Relaxed structures from a DFT study of cyclo[C(CH3)CH2CH2CH2CH2] adsorbed on Al/Sc-terminated Al3Sc(111)

They can include metastable forms and reference structures, such as a clean host or a free molecule. Learned potentials proposed many of the starting structures, and made any amorphous part.

A slab (Al48C6H11Sc16), relaxed in rev-vdW-DF2 with the first 32 atoms held:
81
Lattice="11.5808 0 0 -5.7904 10.0292 0 0 0 25" pbc="T T F"
Sc 0 0 6
Al 2.895 0 6
Sc 5.79 0 6
Al 8.686 0 6
Al -1.448 2.507 6
Al 1.448 2.507 6
Al 4.343 2.507 6
Al 7.238 2.507 6
Sc -2.895 5.015 6
Al 0 5.015 6
Sc 2.895 5.015 6
Al 5.79 5.015 6
Al -4.343 7.522 6
Al -1.448 7.522 6
Al 1.448 7.522 6
Al 4.343 7.522 6
Al 1.448 0.836 8.364
Al 4.343 0.836 8.364
Al 7.238 0.836 8.364
Al 10.133 0.836 8.364
Sc 0 3.343 8.364
Al 2.895 3.343 8.364
Sc 5.79 3.343 8.364
Al 8.686 3.343 8.364
Al -1.448 5.85 8.364
Al 1.448 5.85 8.364
Al 4.343 5.85 8.364
Al 7.238 5.85 8.364
Sc -2.895 8.358 8.364
Al 0 8.358 8.364
Sc 2.895 8.358 8.364
Al 5.79 8.358 8.364
Al -0.001 1.699 10.747
Sc 2.89 1.673 10.716
Al 5.769 1.691 10.747
Sc -0.006 6.695 10.712
Sc 5.775 6.703 10.695
Sc 8.664 1.691 10.79
Al -1.446 4.193 10.762
Al 1.399 4.159 10.777
Al 4.35 4.174 10.752
Al 7.2 4.173 10.818
Al -2.905 6.698 10.793
Al 2.884 6.731 10.77
Al -4.322 9.181 10.761
Al -1.492 9.167 10.767
Al 1.453 9.19 10.751
Al 4.301 9.184 10.762
Sc -0.013 10.013 13.045
Al -1.318 2.539 13.085
Sc 2.888 5.011 13.051
Al 5.735 5.018 13.116
Sc 5.791 10.021 13.052
Al 4.386 2.513 13.173
Al 0.014 5 13.215
Sc 8.675 4.988 13.195
Al -4.333 7.547 13.196
Al 1.451 7.524 13.246
Al 2.853 9.948 13.178
Al -2.906 9.996 13.237
Al 1.462 2.502 13.265
Al -1.465 7.532 13.253
Al 4.323 7.526 13.259
Al 7.237 2.454 13.496
H -2.194 4.452 15.341
H 7.726 5.231 15.329
H 9.332 1.493 15.505
C 7.709 3.026 15.532
H 5.715 0.968 15.603
C 8.344 4.396 15.736
H 5.523 3.397 15.815
C 8.571 1.919 16.185
H 1.942 9.901 16.215
C 6.38 2.904 16.306
C 6.179 1.402 16.514
C 7.6 0.838 16.726
H 8.454 4.638 16.811
H 9.142 2.367 17.022
H 5.492 1.172 17.341
H 6.506 3.398 17.293
H 7.791 0.66 17.795

A slab (Al48C6H11Sc16), relaxed in rev-vdW-DF2 with the first 32 atoms held:
81
Lattice="11.5808 0 0 -5.7904 10.0292 0 0 0 25" pbc="T T F"
Sc 0 0 6
Al 2.895 0 6
Sc 5.79 0 6
Al 8.686 0 6
Al -1.448 2.507 6
Al 1.448 2.507 6
Al 4.343 2.507 6
Al 7.238 2.507 6
Sc -2.895 5.015 6
Al 0 5.015 6
Sc 2.895 5.015 6
Al 5.79 5.015 6
Al -4.343 7.522 6
Al -1.448 7.522 6
Al 1.448 7.522 6
Al 4.343 7.522 6
Al 1.448 0.836 8.364
Al 4.343 0.836 8.364
Al 7.238 0.836 8.364
Al 10.133 0.836 8.364
Sc 0 3.343 8.364
Al 2.895 3.343 8.364
Sc 5.79 3.343 8.364
Al 8.686 3.343 8.364
Al -1.448 5.85 8.364
Al 1.448 5.85 8.364
Al 4.343 5.85 8.364
Al 7.238 5.85 8.364
Sc -2.895 8.358 8.364
Al 0 8.358 8.364
Sc 2.895 8.358 8.364
Al 5.79 8.358 8.364
Sc 2.887 1.668 10.713
Sc 8.687 1.672 10.722
Al 7.222 4.165 10.739
Sc -0.023 6.691 10.691
Al 1.453 9.192 10.747
Al 4.312 9.198 10.746
Al 0.004 1.723 10.767
Al 5.787 1.725 10.778
Al -1.422 4.163 10.758
Al 1.443 4.185 10.799
Al 4.331 4.171 10.764
Al -2.908 6.726 10.762
Al 2.886 6.724 10.825
Sc 5.763 6.693 10.784
Al -4.337 9.183 10.755
Al -1.493 9.18 10.767
Sc 0.004 0.012 13.037
Sc 5.786 0.011 13.048
Sc -2.882 5.014 13.045
Al 5.852 4.882 13.069
Al 1.399 7.581 13.093
Al -1.418 2.531 13.242
Al 1.43 2.511 13.238
Al 4.367 2.503 13.209
Al -0.021 4.991 13.178
Sc 2.925 5.058 13.238
Al -4.312 7.581 13.209
Al 2.914 9.991 13.205
Al 7.255 2.493 13.272
Al -1.464 7.535 13.263
Al -2.902 10.019 13.252
Al 4.352 7.557 13.488
H 2.075 5.556 15.143
C 3.973 6.652 15.434
H 3.504 4.466 15.482
C 3.048 5.456 15.71
H 5.825 5.475 15.686
H 2.38 8.143 15.664
H 6.038 7.221 15.938
C 5.34 6.381 16.087
C 3.24 7.756 16.237
H 3.896 8.617 16.442
C 2.63 5.557 17.194
H 5.235 6.235 17.177
H 1.621 5.147 17.349
C 2.724 7.068 17.527
H 3.316 4.967 17.818
H 1.749 7.48 17.825
H 3.412 7.238 18.368

A slab (Al48C6H11Sc16), relaxed in rev-vdW-DF2 with the first 32 atoms held:
81
Lattice="11.5808 0 0 -5.7904 10.0292 0 0 0 25" pbc="T T F"
Sc 0 0 6
Al 2.895 0 6
Sc 5.79 0 6
Al 8.686 0 6
Al -1.448 2.507 6
Al 1.448 2.507 6
Al 4.343 2.507 6
Al 7.238 2.507 6
Sc -2.895 5.015 6
Al 0 5.015 6
Sc 2.895 5.015 6
Al 5.79 5.015 6
Al -4.343 7.522 6
Al -1.448 7.522 6
Al 1.448 7.522 6
Al 4.343 7.522 6
Al 1.448 0.836 8.364
Al 4.343 0.836 8.364
Al 7.238 0.836 8.364
Al 10.133 0.836 8.364
Sc 0 3.343 8.364
Al 2.895 3.343 8.364
Sc 5.79 3.343 8.364
Al 8.686 3.343 8.364
Al -1.448 5.85 8.364
Al 1.448 5.85 8.364
Al 4.343 5.85 8.364
Al 7.238 5.85 8.364
Sc -2.895 8.358 8.364
Al 0 8.358 8.364
Sc 2.895 8.358 8.364
Al 5.79 8.358 8.364
Sc 2.896 1.681 10.711
Sc 8.694 1.688 10.699
Al -2.9 6.719 10.748
Al 2.908 6.705 10.748
Sc 5.786 6.686 10.713
Al 0.006 1.717 10.769
Al 5.794 1.687 10.796
Al -1.415 4.175 10.756
Al 1.433 4.175 10.752
Al 4.377 4.156 10.761
Al 7.205 4.164 10.766
Sc 0.016 6.708 10.787
Al -4.307 9.177 10.768
Al -1.462 9.203 10.767
Al 1.472 9.19 10.812
Al 4.323 9.188 10.757
Sc 2.905 4.998 13.047
Sc 8.681 5.008 13.044
Sc -5.787 10.028 13.049
Al -1.579 7.547 13.095
Al 2.931 10.026 13.117
Al 4.364 2.525 13.246
Al 7.23 2.528 13.215
Al 0.027 4.937 13.177
Al 5.79 4.983 13.239
Al 4.306 7.521 13.178
Al 7.225 7.528 13.249
Al -2.924 10.016 13.217
Sc 0.006 10.007 13.194
Al -1.427 2.521 13.254
Al 1.445 2.498 13.256
Al 1.451 7.482 13.491
H 6.764 0.197 15.331
H -0.69 9.453 15.353
H -0.657 6.504 15.511
C 0.981 8.022 15.537
H 2.964 5.954 15.59
C 0.354 9.395 15.744
H 3.169 8.381 15.822
H 0.94 4.866 16.19
C 0.115 6.918 16.187
C 2.309 7.888 16.309
C 2.503 6.383 16.505
C 1.079 5.825 16.713
H 0.25 9.639 16.819
H -0.446 7.366 17.032
H 3.19 6.143 17.329
H 2.186 8.374 17.3
H 0.889 5.634 17.78

A slab (Al48C6H11Sc16), relaxed in rev-vdW-DF2 with the first 32 atoms held:
81
Lattice="11.5808 0 0 -5.7904 10.0292 0 0 0 25" pbc="T T F"
Sc 0 0 6
Al 2.895 0 6
Sc 5.79 0 6
Al 8.686 0 6
Al -1.448 2.507 6
Al 1.448 2.507 6
Al 4.343 2.507 6
Al 7.238 2.507 6
Sc -2.895 5.015 6
Al 0 5.015 6
Sc 2.895 5.015 6
Al 5.79 5.015 6
Al -4.343 7.522 6
Al -1.448 7.522 6
Al 1.448 7.522 6
Al 4.343 7.522 6
Al 1.448 0.836 8.364
Al 4.343 0.836 8.364
Al 7.238 0.836 8.364
Al 10.133 0.836 8.364
Sc 0 3.343 8.364
Al 2.895 3.343 8.364
Sc 5.79 3.343 8.364
Al 8.686 3.343 8.364
Al -1.448 5.85 8.364
Al 1.448 5.85 8.364
Al 4.343 5.85 8.364
Al 7.238 5.85 8.364
Sc -2.895 8.358 8.364
Al 0 8.358 8.364
Sc 2.895 8.358 8.364
Al 5.79 8.358 8.364
Sc 2.898 1.671 10.709
Al -1.434 4.177 10.738
Sc -0.003 6.696 10.729
Al 2.894 6.699 10.748
Sc 5.795 6.666 10.687
Al 1.447 9.177 10.738
Sc 8.685 1.647 10.783
Al 0.006 1.673 10.769
Al 5.792 1.694 10.757
Al 1.402 4.156 10.77
Al 4.371 4.152 10.758
Al 7.206 4.152 10.762
Al -2.901 6.729 10.767
Al -4.351 9.187 10.796
Al -1.5 9.177 10.765
Al 4.31 9.171 10.836
Sc 5.774 0.002 13.035
Sc -2.906 5.034 13.042
Sc 2.89 5.01 13.04
Al -1.378 2.635 13.068
Al 4.342 7.447 13.119
Sc 11.527 0.016 13.239
Al 1.453 2.545 13.202
Al 4.341 2.521 13.244
Al 7.171 2.514 13.224
Al 5.777 4.983 13.244
Al -4.332 7.534 13.205
Al 1.479 7.575 13.195
Al -2.902 10.008 13.23
Al 0 5.027 13.263
Al -1.478 7.539 13.258
Al 8.649 0.003 13.484
H -0.018 1.034 15.117
C 9.593 0.068 15.44
H 9.198 2.229 15.518
H 5.885 9.292 15.55
C 11.101 0.199 15.721
H 3.759 7.925 15.82
H 2.193 8.726 16.047
C 9.063 1.334 16.155
C 3.28 8.852 16.177
H 7.985 1.263 16.368
C -0.353 0.696 17.178
H 0.552 1.307 17.309
H 3.474 8.925 17.262
C 9.923 1.492 17.437
H -1.452 2.553 17.64
H 5.526 9.868 17.861
H 9.395 1.097 18.317

A slab (Al48C6H11Sc16), relaxed in rev-vdW-DF2 with the first 32 atoms held:
81
Lattice="11.5808 0 0 -5.7904 10.0292 0 0 0 25" pbc="T T F"
Sc 0 0 6
Al 2.895 0 6
Sc 5.79 0 6
Al 8.686 0 6
Al -1.448 2.507 6
Al 1.448 2.507 6
Al 4.343 2.507 6
Al 7.238 2.507 6
Sc -2.895 5.015 6
Al 0 5.015 6
Sc 2.895 5.015 6
Al 5.79 5.015 6
Al -4.343 7.522 6
Al -1.448 7.522 6
Al 1.448 7.522 6
Al 4.343 7.522 6
Al 1.448 0.836 8.364
Al 4.343 0.836 8.364
Al 7.238 0.836 8.364
Al 10.133 0.836 8.364
Sc 0 3.343 8.364
Al 2.895 3.343 8.364
Sc 5.79 3.343 8.364
Al 8.686 3.343 8.364
Al -1.448 5.85 8.364
Al 1.448 5.85 8.364
Al 4.343 5.85 8.364
Al 7.238 5.85 8.364
Sc -2.895 8.358 8.364
Al 0 8.358 8.364
Sc 2.895 8.358 8.364
Al 5.79 8.358 8.364
Al -0.005 1.704 10.748
Al 5.803 1.69 10.748
Sc 8.682 1.671 10.713
Sc 0 6.696 10.711
Sc 5.799 6.703 10.7
Sc 2.911 1.694 10.788
Al -1.411 4.162 10.768
Al 1.434 4.189 10.767
Al 4.368 4.175 10.812
Al 7.218 4.173 10.757
Al -2.889 6.731 10.769
Al 2.899 6.702 10.796
Al -4.309 9.189 10.756
Al -1.462 9.19 10.752
Al 1.482 9.171 10.761
Al 4.31 9.179 10.766
Sc -2.892 5.013 13.049
Sc 0.01 10.011 13.047
Sc 5.786 10.022 13.044
Al 1.316 2.534 13.095
Al 5.826 5.011 13.118
Al 7.202 2.505 13.179
Al 10.121 2.513 13.249
Al -0.029 5.001 13.218
Sc 2.902 4.992 13.193
Al 1.47 7.539 13.246
Al 4.335 7.542 13.216
Al -2.867 9.951 13.177
Al 2.895 9.997 13.239
Al -4.322 7.535 13.254
Al -1.45 7.513 13.257
Al 4.346 2.466 13.494
H 3.879 5.203 15.335
H 2.213 4.436 15.358
H 2.238 1.484 15.508
C 3.879 2.999 15.541
H 5.845 0.92 15.587
C 3.257 4.374 15.748
H 6.068 3.347 15.825
C 3.006 1.898 16.189
H -1.97 9.869 16.208
C 5.206 2.858 16.312
C 5.392 1.351 16.506
C 3.965 0.803 16.721
H 3.155 4.619 16.823
H 2.442 2.347 17.029
H 6.082 1.104 17.325
H 5.086 3.342 17.304
H 3.777 0.623 17.79
